Relaxed structures from a DFT study of these cases:
- Ge on Ga's site with added H near the interface of amorphous HfO2 on amorphous InGa3Zn2O8
- Ge on Ga's site near the interface of amorphous HfO2 on amorphous InGa3Zn2O8

They can include metastable forms and reference structures, such as a clean host or a free molecule. Learned potentials proposed many of the starting structures, and made any amorphous part.

A periodic cell (Ga29GeHf40In10O160Zn20, charge +1), relaxed in r2SCAN:
260
Lattice="11 0 0 0 11 0 0 0 25.96" pbc="T T T"
O 6.25 8.399 0.005
Ga 0.868 4.824 0.171
O 0.625 1.3 0.359
Ga 1.81 9.336 0.52
O 4.522 5.715 0.72
O 4.276 10.953 0.657
O 0.488 8.075 0.848
O 10.281 5.808 0.936
O 3.43 8.42 0.897
Zn 4.786 1.848 0.953
In 9.756 2.402 1.066
O 7.704 9.932 1.308
Zn 7.291 0.816 1.682
O 1.838 5.491 1.655
O 7.193 5.821 1.695
Zn 7.09 7.928 1.734
In 9.803 9.779 1.776
O 1.075 10.351 1.919
Zn 5.728 4.526 2.022
Ga 1.421 1.265 2.096
O 6.238 2.573 2.1
Ga 4.513 9.726 2.065
O 3.179 1.987 2.16
O 0.625 3.006 2.35
Ga 0.518 6.751 2.259
O 9.028 7.742 2.3
O 9.351 0.823 2.443
In 3.479 6.729 2.423
O 8.928 3.689 2.525
Ga 8.919 5.573 2.496
Zn 2.65 3.812 2.635
O 5.25 8.034 2.815
O 5.779 0.021 2.971
O 1.722 7.813 3.165
O 4.272 4.854 3.328
O 10.616 5.752 3.542
O 3.372 10.087 3.479
Zn 7.583 2.815 3.554
Zn 4.043 0.952 3.659
Ga 1.517 9.629 3.693
Ga 0.214 4.035 3.863
O 10.316 9.601 3.939
O 1.2 0.7 4.044
O 8.211 6.009 4.27
In 9.048 7.938 4.432
Ga 6.765 10.626 4.444
In 10.108 0.737 4.452
O 1.96 4.183 4.534
Ga 5.46 7.836 4.655
O 7.102 8.858 4.689
O 3.503 6.845 4.835
O 8.056 0.932 4.926
O 10.308 2.864 4.97
O 6.611 3.481 5.021
Ga 3.52 4.991 5.1
O 3.715 1.78 5.308
Ga 7.201 5.118 5.468
O 1.613 9.312 5.577
O 5.915 6.393 5.673
O 5.919 0.227 5.975
In 1.907 1.094 6.009
Ga 2.757 7.997 6.032
Zn 5.127 2.75 6.083
O 4.576 8.67 6.28
O 9.748 7.855 6.401
O 10.795 0.258 6.549
Ga 7.497 1.107 6.736
Ga 10.597 3.301 6.712
O 4.194 4.413 6.736
Zn 0.01 9.274 6.686
O 10.865 5.096 6.842
Ga 4.722 10.37 7.027
O 8.042 5.085 7.14
O 1.132 2.512 7.347
Ga 9.41 6.292 7.261
Zn 5.729 7.285 7.322
O 3.009 10.893 7.42
O 6.403 2.343 7.571
O 9.223 2.339 7.588
O 2.072 7.395 7.635
O 8.302 10.806 7.841
Ga 9.97 0.646 8.222
Zn 0.951 5.81 8.251
O 7.29 7.719 8.311
Ga 4.567 4.543 8.579
O 5.665 10.385 8.593
In 7.885 3.611 8.703
O 0.371 9.87 8.733
O 4.62 6.496 8.752
Ga 7.34 9.486 8.865
Zn 1.881 2.722 9.033
O 10.117 6.324 8.955
Ga 2.189 10.335 8.959
O 3.884 2.916 9.139
Zn 5.612 1.44 9.155
Ga 3.025 7.277 9.25
O 6.208 4.634 9.528
O 2.132 5.754 9.793
O 3.243 9.038 9.792
O 2.108 0.839 9.97
O 9.999 0.99 10.087
O 7.278 2.061 10.079
In 6.468 6.678 10.103
O 8.762 9.601 10.237
Ga 10.557 9.255 10.286
O 8.876 4.38 10.526
O 6.34 8.877 10.535
O 1.119 3.21 10.74
Ge 9.773 6.165 10.672
O 4.918 0.683 10.784
Ga 4.762 9.861 10.771
O 0.058 7.616 10.873
Ga 8.35 0.907 11.039
O 8.304 7.007 11.124
Zn 0.693 0.881 11.224
In 3.505 2.087 11.201
Ga 1.816 4.876 11.505
Zn 7.253 3.527 11.558
O 3.55 4.122 11.638
O 10.867 5.313 11.789
O 5.183 6.712 11.754
Ga 7.802 8.921 11.772
O 0.332 9.9 11.917
In 10.184 3.253 12.051
O 7.599 10.763 12.292
O 8.377 2.135 12.494
Ga 4.778 5.133 12.477
O 4.366 9.375 12.463
Ga 0.908 8.118 12.59
O 1.989 6.506 12.783
O 2.842 1.088 12.911
O 0.043 1.498 12.925
O 6.183 4.088 12.975
Zn 5.569 8.05 13.207
O 1.361 3.938 13.317
O 7.465 8.223 13.392
Zn 10.428 10.641 13.485
O 10.46 7.501 13.583
Zn 3.325 10.303 13.681
O 9.719 4.209 13.899
Hf 0.16 5.609 13.965
Hf 7.399 0.864 14.139
Hf 1.702 2.194 14.111
O 2.002 8.69 14.124
O 4.249 5.362 14.283
Zn 8.823 7.582 14.599
O 5.735 2.071 14.749
Hf 3.104 7.015 14.717
O 8.922 10.723 14.728
O 4.848 8.008 14.997
Hf 5.575 4.051 15.078
O 0.457 10.751 15.118
O 6.11 10.653 15.292
O 8.503 2.165 15.363
O 1.619 5.731 15.381
O 3.166 2.663 15.502
O 7.215 5.061 15.6
O 3.212 10.706 15.555
O 10.015 5.97 15.709
O 0.56 2.154 15.77
Hf 9.031 4.138 15.854
Hf 9.976 0.887 16.119
Hf 4.611 1.012 16.149
O 7.886 7.888 16.21
Hf 1.497 9.473 16.212
Hf 6.114 8.903 16.459
O 2.667 7.707 16.626
O 10.951 8.121 16.763
O 5.338 3.997 17.066
O 10.936 4.098 17.064
Hf 0.647 6.219 17.127
Hf 1.845 3.019 17.203
O 10.078 10.408 17.514
O 5.965 1.247 17.629
O 5.432 7.232 17.583
O 8.384 4.299 17.762
Hf 6.8 5.671 17.825
Hf 9.098 8.512 17.784
O 3.49 1.862 17.886
O 9.535 1.862 17.89
O 7.449 9.718 17.924
O 4.884 9.779 17.902
O 2.16 4.861 18.032
O 2.115 10.087 17.951
Hf 3.642 8.117 18.459
O 1.054 1.799 18.605
O 8.204 6.865 18.714
Hf 5.269 2.867 18.82
Hf 10.039 3.666 18.918
O 10.72 5.773 18.926
O 1.625 7.528 19.011
Hf 6.405 10.974 19.24
Hf 10.061 0.44 19.266
Hf 2.672 0.504 19.338
O 6.046 4.801 19.44
O 10.108 8.454 19.569
O 3.81 6.486 19.701
O 6.915 2.121 19.805
O 4.63 0.955 20
Hf 1.768 5.642 19.953
O 3.253 9.444 20.113
O 8.353 10.827 20.135
O 0.753 10.813 20.216
O 0.72 3.91 20.328
O 8.845 4.543 20.296
O 4.161 3.452 20.433
O 9.837 2.103 20.466
Hf 9.444 6.51 20.473
Hf 0.94 8.791 20.539
O 6.13 9.748 20.922
O 2.371 1.598 21.149
Hf 4.735 5.332 21.186
Hf 7.616 3.257 21.3
O 0.393 6.792 21.287
O 8.037 7.688 21.335
Hf 0.56 2.278 21.512
O 2.65 5.585 21.767
Hf 8.086 9.633 21.811
Hf 4.368 9.043 21.867
O 10.259 9.453 21.945
Hf 4.214 2.013 22.002
O 6.635 4.902 21.991
O 5.284 7.178 22.029
O 2.271 8.439 22.152
O 6.23 2.134 22.509
O 9.127 5.728 22.518
O 4.242 10.961 22.522
O 8.714 2.779 22.934
O 4.245 3.967 22.899
Hf 7.223 6.68 22.963
O 0.495 3.458 23.113
Hf 1.625 6.763 23.085
O 0.423 0.923 23.217
O 7.142 8.728 23.474
O 8.661 10.754 23.49
Hf 10.66 10.145 23.745
Hf 9.682 4.337 23.843
O 3.181 1.709 24.021
O 0.333 8.2 23.986
O 4.251 8.911 24.011
Hf 7.113 2.195 24.402
O 3.086 6.337 24.418
O 0.298 5.775 24.505
O 5.784 5.949 24.461
Hf 3.928 10.851 24.548
Hf 1.276 2.151 24.649
O 6.069 0.311 24.704
Hf 4.136 4.462 24.784
O 8.419 6.682 24.771
O 1.917 10.293 24.935
O 8.041 3.942 25.027
Hf 7.489 9.941 25.136
Hf 4.622 7.44 25.337
O 5.433 2.999 25.401
Hf 10.18 7.34 25.394
O 10.681 3.47 25.507
O 2.331 3.795 25.477
O 9.602 9.416 25.5
Zn 7.209 5.48 25.789
O 8.223 1.275 25.873

A periodic cell (Ga29GeHf40In10O160Zn20, charge +3), relaxed in r2SCAN:
260
Lattice="11 0 0 0 11 0 0 0 25.96" pbc="T T T"
Ga 0.847 4.879 0.146
O 0.617 1.345 0.402
Ga 1.795 9.38 0.548
O 4.274 0 0.671
O 4.505 5.767 0.707
O 0.494 8.097 0.846
O 10.238 5.853 0.943
O 3.433 8.477 0.917
Zn 4.747 1.9 0.971
In 9.743 2.457 1.113
O 7.694 10.004 1.292
O 1.796 5.533 1.643
Zn 7.273 0.876 1.687
O 7.173 5.855 1.665
Zn 7.058 7.996 1.754
In 9.778 9.836 1.815
Zn 5.695 4.573 1.974
O 1.033 10.369 1.966
Ga 1.393 1.279 2.138
O 6.21 2.626 2.143
Ga 4.487 9.78 2.106
O 3.132 2.032 2.177
Ga 0.492 6.791 2.266
O 8.995 7.827 2.31
O 0.551 3.011 2.431
In 3.47 6.783 2.404
O 9.346 0.868 2.496
Ga 8.872 5.629 2.482
O 8.934 3.735 2.649
Zn 2.522 3.852 2.605
O 5.256 8.084 2.855
O 5.768 0.062 2.973
O 1.707 7.84 3.183
O 4.201 4.842 3.255
O 3.34 10.19 3.512
Zn 7.478 2.908 3.625
O 10.535 5.857 3.566
Zn 4.099 1.056 3.672
Ga 1.509 9.646 3.738
Ga 0.051 4.094 3.88
O 10.296 9.643 4.048
O 1.14 0.746 4.096
O 8.102 6.08 4.233
In 9.043 7.946 4.45
Ga 6.73 10.612 4.442
In 10.06 0.82 4.52
O 1.795 4.357 4.518
Ga 5.481 7.796 4.719
O 7.088 8.862 4.739
O 3.589 6.895 4.758
O 7.988 0.966 4.928
Ga 3.442 5.019 4.965
O 3.725 2.018 5.243
O 10.24 3.061 5.186
O 6.627 3.55 5.201
Ga 7.312 5.175 5.562
O 1.608 9.241 5.617
O 5.975 6.396 5.819
O 5.817 0.197 5.951
In 1.965 1.232 5.951
Ga 2.742 7.911 6.037
Zn 4.972 3.038 6.243
O 4.539 8.589 6.38
O 9.631 7.914 6.478
O 10.81 0.351 6.608
Zn 10.952 9.322 6.594
Ga 7.342 1.124 6.691
O 3.779 4.604 6.727
Ga 10.529 3.304 6.97
Ga 4.671 10.309 7.037
O 8.229 5.17 7.248
O 1.289 2.735 7.252
O 2.99 10.984 7.364
Zn 5.307 6.976 7.453
O 6.27 2.35 7.575
O 9.108 2.291 7.621
Zn 2.039 4.983 7.613
O 2.18 7.028 7.562
Ga 8.782 6.896 7.697
O 8.186 10.766 7.741
Ga 9.824 0.564 8.193
O 0.018 4.741 8.166
O 7.166 7.638 8.312
In 7.681 3.57 8.625
O 0.355 9.628 8.607
O 5.632 10.392 8.605
Ga 7.289 9.472 8.795
Ga 2.13 10.187 8.797
Zn 1.861 2.434 9.007
O 4.577 6.476 9.112
Zn 5.456 1.438 9.17
O 3.881 2.791 9.19
O 9.79 6.873 9.321
Ga 2.718 7.204 9.384
O 3.377 9.004 9.49
Ga 4.281 4.555 9.632
O 2.457 5.304 9.7
Ge 10.347 5.24 9.751
O 1.965 0.6 9.925
O 6.23 4.601 9.923
O 9.911 0.926 10.017
Ga 10.646 8.599 10.015
O 8.884 9.326 9.989
O 7.166 2.009 10.054
O 9.069 4.103 10.179
In 6.391 6.716 10.293
O 1.221 7.683 10.546
O 6.384 8.893 10.509
Ga 4.718 9.827 10.609
O 4.855 0.637 10.83
O 1.347 2.952 10.789
Ga 8.338 0.981 11.008
Zn 0.492 0.377 11.107
In 3.286 1.864 11.244
O 0.072 5.181 11.354
Zn 7.052 3.427 11.503
Ga 1.932 4.657 11.511
O 3.787 4.023 11.556
Ga 7.953 9.035 11.571
O 8.098 7.056 11.695
O 0.013 9.522 11.835
O 5.073 6.636 11.897
In 10.24 3.141 12.066
O 4.408 9.308 12.331
O 7.764 10.712 12.256
O 8.313 2.175 12.45
Ga 1.116 7.957 12.453
O 10.94 1.264 12.748
Ga 4.806 5.056 12.671
O 2.109 6.233 12.806
O 2.75 0.858 12.948
O 7.637 7.751 12.998
O 6.322 4.134 13.06
Zn 5.584 8.042 13.135
O 1.337 3.695 13.248
O 10.6 7.281 13.368
Zn 10.392 10.424 13.464
Zn 3.421 10.154 13.65
O 9.757 4.212 13.802
Hf 0.321 5.47 13.92
O 2.071 8.553 14.022
Hf 7.373 0.855 14.144
Hf 1.5 1.865 14.124
O 4.319 5.209 14.458
Zn 9.073 7.327 14.606
O 8.93 10.704 14.703
O 5.671 2.027 14.751
Hf 3.19 6.929 14.751
O 4.967 7.93 14.925
O 0.602 10.911 15.029
Hf 5.832 4.017 15.123
O 6.141 10.596 15.217
O 8.39 2.147 15.351
O 1.703 5.627 15.401
O 2.923 2.334 15.505
O 3.318 10.491 15.532
O 0.202 2.36 15.638
O 7.42 5.068 15.632
O 10.145 5.895 15.643
Hf 9.233 4.025 15.878
O 8.018 8.022 15.989
Hf 9.924 0.867 16.101
Hf 4.568 0.946 16.151
Hf 1.541 9.485 16.193
Hf 6.183 8.868 16.438
O 2.721 7.696 16.593
O 0.012 8.086 16.659
O 5.431 3.98 17.072
O 0.006 4.134 17.139
Hf 0.742 6.214 17.146
Hf 1.822 3.013 17.162
O 10.215 10.38 17.444
O 5.531 7.189 17.529
O 5.956 1.212 17.588
O 8.477 4.255 17.741
Hf 9.165 8.505 17.715
Hf 6.876 5.597 17.843
O 9.513 1.832 17.862
O 3.51 1.892 17.885
O 4.944 9.737 17.877
O 7.519 9.697 17.868
O 2.155 10.101 17.901
O 2.238 4.828 18.029
O 1.044 1.753 18.489
Hf 3.709 8.081 18.453
O 8.282 6.863 18.614
Hf 5.282 2.837 18.825
O 10.777 5.776 18.935
Hf 10.077 3.645 18.957
O 1.679 7.503 18.961
Hf 10.104 0.407 19.231
Hf 6.436 10.962 19.213
Hf 2.7 0.51 19.329
O 6.138 4.74 19.469
O 10.163 8.474 19.504
O 3.87 6.458 19.668
O 6.934 2.089 19.787
O 4.648 0.945 19.973
Hf 1.807 5.616 19.951
O 3.279 9.427 20.074
O 8.385 10.81 20.082
O 0.801 10.803 20.177
O 0.766 3.885 20.319
O 8.884 4.548 20.301
O 9.908 2.064 20.433
O 4.193 3.461 20.439
Hf 9.482 6.529 20.462
Hf 0.986 8.788 20.51
O 6.146 9.772 20.897
O 2.379 1.613 21.112
Hf 4.751 5.343 21.212
Hf 7.575 3.293 21.279
O 0.423 6.811 21.264
O 8.057 7.712 21.288
Hf 0.574 2.27 21.549
O 2.674 5.623 21.762
Hf 8.108 9.657 21.79
Hf 4.387 9.076 21.869
O 10.279 9.479 21.914
Hf 4.21 2.036 22.021
O 6.642 4.937 22.009
O 5.292 7.211 22.005
O 2.289 8.469 22.137
O 6.223 2.173 22.503
O 9.152 5.777 22.5
O 4.25 10.993 22.524
O 8.712 2.822 22.888
O 4.242 3.995 22.907
Hf 7.237 6.726 22.946
O 0.504 3.478 23.126
Hf 1.631 6.802 23.087
O 0.442 0.944 23.232
O 7.137 8.768 23.438
O 8.674 10.776 23.474
Hf 10.662 10.166 23.732
Hf 9.684 4.364 23.82
O 3.175 1.739 24.02
O 0.341 8.232 23.978
O 4.252 8.949 24.008
Hf 7.105 2.246 24.407
O 5.776 6 24.445
O 3.081 6.378 24.417
O 0.288 5.814 24.498
Hf 3.93 10.885 24.564
O 6.081 0.353 24.707
Hf 1.273 2.178 24.686
O 8.416 6.748 24.746
Hf 4.127 4.507 24.791
O 8.029 4.004 24.983
O 1.92 10.339 24.965
Hf 7.492 9.969 25.123
Hf 4.627 7.486 25.337
O 5.427 3.044 25.424
Hf 10.174 7.388 25.394
O 10.662 3.508 25.52
O 2.322 3.831 25.485
O 9.605 9.456 25.498
Zn 7.212 5.545 25.758
O 8.22 1.372 25.897
O 6.266 8.428 25.95

A periodic cell (Ga29GeHf40In10O160Zn20, charge +2, net moment 1 μB), relaxed in r2SCAN:
260
Lattice="11 0 0 0 11 0 0 0 25.96" pbc="T T T"
O 6.31 8.39 0.043
Ga 0.863 4.827 0.188
O 0.608 1.309 0.387
Ga 1.808 9.337 0.551
O 4.53 5.729 0.742
O 4.295 10.974 0.656
O 0.449 8.104 0.878
O 3.445 8.435 0.901
Zn 4.741 1.888 0.956
O 10.262 5.832 0.97
In 9.742 2.4 1.096
O 7.638 9.967 1.3
Zn 7.227 0.853 1.698
O 1.832 5.496 1.668
O 7.189 5.832 1.693
Zn 7.072 7.899 1.773
In 9.831 9.767 1.802
O 1.088 10.363 1.951
Ga 1.415 1.28 2.129
O 6.216 2.591 2.129
Zn 5.704 4.548 2.064
Ga 4.504 9.754 2.078
O 3.163 2.017 2.175
Ga 0.531 6.756 2.277
O 8.952 7.812 2.32
O 9.306 0.785 2.447
O 0.587 3.013 2.394
O 8.886 3.68 2.549
Ga 8.906 5.564 2.515
In 3.486 6.743 2.453
Zn 2.631 3.828 2.702
O 5.249 8.063 2.846
O 5.8 0.051 2.97
O 1.739 7.839 3.15
O 4.249 4.874 3.373
O 3.386 10.143 3.496
Zn 7.551 2.828 3.633
O 10.588 5.791 3.56
Zn 4.066 1 3.698
Ga 1.538 9.646 3.735
Ga 0.174 4.058 3.898
O 10.322 9.597 3.965
O 1.181 0.734 4.071
O 8.171 6.034 4.257
In 10.092 0.756 4.491
In 9.054 7.932 4.491
Ga 6.754 10.625 4.468
O 1.904 4.269 4.567
Ga 5.441 7.862 4.709
O 7.1 8.862 4.701
O 8.028 0.953 4.926
O 3.488 6.883 4.866
O 10.242 2.937 5.022
O 6.591 3.531 5.088
Ga 3.483 5.033 5.162
O 3.679 1.958 5.257
Ga 7.207 5.167 5.511
O 1.637 9.304 5.597
O 5.897 6.413 5.711
O 5.875 0.215 5.973
In 1.908 1.227 6.024
Ga 2.765 7.998 6.122
Zn 5.054 2.878 6.166
O 4.577 8.664 6.347
O 10.814 0.297 6.544
O 9.74 7.88 6.464
Zn 0.032 9.292 6.684
Ga 7.465 1.078 6.758
Ga 10.441 3.363 6.794
O 4.075 4.51 6.848
Ga 4.748 10.351 7.11
O 7.953 5.154 7.224
O 1.047 2.622 7.333
O 10.555 5.123 7.261
O 3.051 0.016 7.406
Zn 5.661 7.201 7.41
O 6.303 2.287 7.558
O 9.079 2.284 7.555
Ga 9.136 6.56 7.585
O 2.031 7.388 7.697
O 8.319 10.724 7.787
Ga 9.938 0.605 8.196
Zn 1.001 5.777 8.214
O 7.413 7.589 8.249
In 7.667 3.594 8.617
O 5.784 10.347 8.618
O 0.413 9.821 8.664
Ga 4.206 4.652 8.784
Ga 7.462 9.376 8.84
O 4.546 6.641 8.884
Ga 2.215 10.356 8.914
Zn 1.762 2.666 9.048
Zn 5.477 1.502 9.154
O 3.772 2.856 9.161
O 10.164 6.802 9.24
Ga 2.842 7.377 9.437
O 6.024 4.608 9.594
O 2.377 5.446 9.601
O 3.454 9.164 9.586
O 1.971 0.801 9.99
O 9.925 0.971 10.027
O 7.197 2.065 10.058
Ga 10.759 8.745 10.06
O 8.966 9.262 10.134
In 6.322 6.633 10.188
O 8.904 4.213 10.337
O 6.463 8.8 10.492
Ge 9.538 5.84 10.631
O 1.324 7.816 10.589
O 1.033 3.213 10.737
Ga 4.889 9.863 10.658
O 4.894 0.689 10.771
Ga 8.33 0.954 10.996
Zn 0.513 0.489 11.162
In 3.381 1.979 11.211
O 8.195 6.759 11.204
Ga 1.841 4.798 11.436
Zn 7.136 3.436 11.511
O 3.537 4.007 11.696
O 10.883 5.418 11.664
Ga 7.966 8.864 11.702
O 5.08 6.687 11.859
O 0.126 9.629 11.851
In 10.269 3.141 12.075
O 7.708 10.71 12.197
O 4.549 9.387 12.385
O 8.36 2.147 12.458
Ga 4.723 5.068 12.526
Ga 1.16 8.049 12.491
O 10.987 1.29 12.842
O 2.079 6.306 12.788
O 2.818 0.952 12.922
O 6.236 4.138 12.96
Zn 5.696 8.056 13.195
O 1.243 3.759 13.287
O 7.609 8.213 13.342
O 10.605 7.466 13.431
Zn 10.405 10.397 13.483
Zn 3.481 10.231 13.634
O 9.694 4.238 13.808
Hf 0.226 5.569 13.891
O 2.143 8.617 14.038
Hf 7.417 0.809 14.097
Hf 1.579 1.979 14.093
O 4.293 5.249 14.366
Zn 8.93 7.486 14.549
O 5.736 2.035 14.695
Hf 3.192 6.936 14.721
O 8.935 10.678 14.721
Hf 5.74 4.028 15.044
O 4.932 7.949 14.97
O 0.555 10.802 15.056
O 8.478 2.141 15.318
O 6.144 10.624 15.265
O 1.653 5.687 15.359
O 3.038 2.469 15.482
O 3.321 10.582 15.529
O 7.327 5.072 15.594
O 10.066 5.97 15.624
O 0.407 2.213 15.737
Hf 9.132 4.095 15.816
Hf 9.955 0.855 16.096
Hf 4.606 1.006 16.107
O 7.954 7.909 16.151
Hf 1.579 9.468 16.16
Hf 6.167 8.872 16.439
O 2.714 7.676 16.602
O 0.007 8.12 16.706
O 5.401 3.937 17.022
Hf 1.83 3.003 17.149
O 10.96 4.131 17.053
Hf 0.695 6.219 17.093
O 5.48 7.184 17.549
O 10.121 10.39 17.492
O 5.945 1.204 17.609
O 8.437 4.272 17.72
Hf 9.141 8.501 17.742
Hf 6.849 5.629 17.806
O 9.523 1.843 17.868
O 3.491 1.875 17.878
O 4.945 9.708 17.943
O 7.495 9.703 17.907
O 2.15 10.103 17.897
O 2.189 4.832 18.015
Hf 3.691 8.075 18.442
O 1.039 1.796 18.559
O 8.242 6.849 18.675
Hf 5.271 2.842 18.798
Hf 10.059 3.651 18.897
O 10.757 5.766 18.911
O 1.657 7.509 18.984
Hf 10.067 0.426 19.243
Hf 6.402 10.937 19.216
Hf 2.664 0.508 19.314
O 6.072 4.764 19.42
O 10.139 8.44 19.547
O 3.841 6.457 19.683
O 6.91 2.089 19.794
Hf 1.785 5.618 19.93
O 4.617 0.934 19.992
O 3.246 9.413 20.098
O 8.362 10.805 20.119
O 0.765 10.791 20.175
O 0.725 3.903 20.334
O 8.852 4.53 20.261
O 4.171 3.442 20.424
Hf 9.467 6.502 20.44
O 9.843 2.09 20.457
Hf 0.973 8.774 20.512
O 6.137 9.744 20.935
O 2.348 1.604 21.135
Hf 4.745 5.316 21.174
Hf 7.623 3.247 21.268
O 0.412 6.793 21.276
O 8.053 7.681 21.316
Hf 0.543 2.289 21.53
O 2.662 5.592 21.759
Hf 8.102 9.625 21.79
Hf 4.368 9.038 21.857
O 10.267 9.462 21.942
Hf 4.197 2 21.982
O 6.642 4.889 21.982
O 5.297 7.171 22.021
O 2.278 8.44 22.168
O 6.217 2.137 22.498
O 9.143 5.708 22.479
O 4.21 10.953 22.517
O 8.694 2.795 22.937
O 4.237 3.96 22.897
Hf 7.238 6.66 22.932
O 0.468 3.465 23.139
Hf 1.623 6.762 23.075
O 0.422 0.923 23.234
O 7.186 8.7 23.488
O 8.657 10.767 23.482
Hf 10.66 10.141 23.742
Hf 9.656 4.358 23.866
O 3.159 1.707 24.026
O 0.321 8.195 23.993
O 4.297 8.913 24.022
Hf 7.084 2.185 24.376
O 3.099 6.358 24.426
O 0.307 5.782 24.531
O 5.793 5.953 24.467
Hf 3.909 10.852 24.547
O 6.057 0.308 24.664
Hf 1.26 2.161 24.667
O 8.458 6.572 24.741
Hf 4.128 4.463 24.774
O 1.914 10.278 24.955
O 8.034 3.889 25.07
Hf 7.489 9.958 25.091
Hf 4.628 7.436 25.342
O 5.42 2.996 25.394
Hf 10.17 7.337 25.4
O 10.664 3.481 25.538
O 2.325 3.804 25.478
O 9.57 9.413 25.514
Zn 7.196 5.443 25.791
O 8.164 1.231 25.918
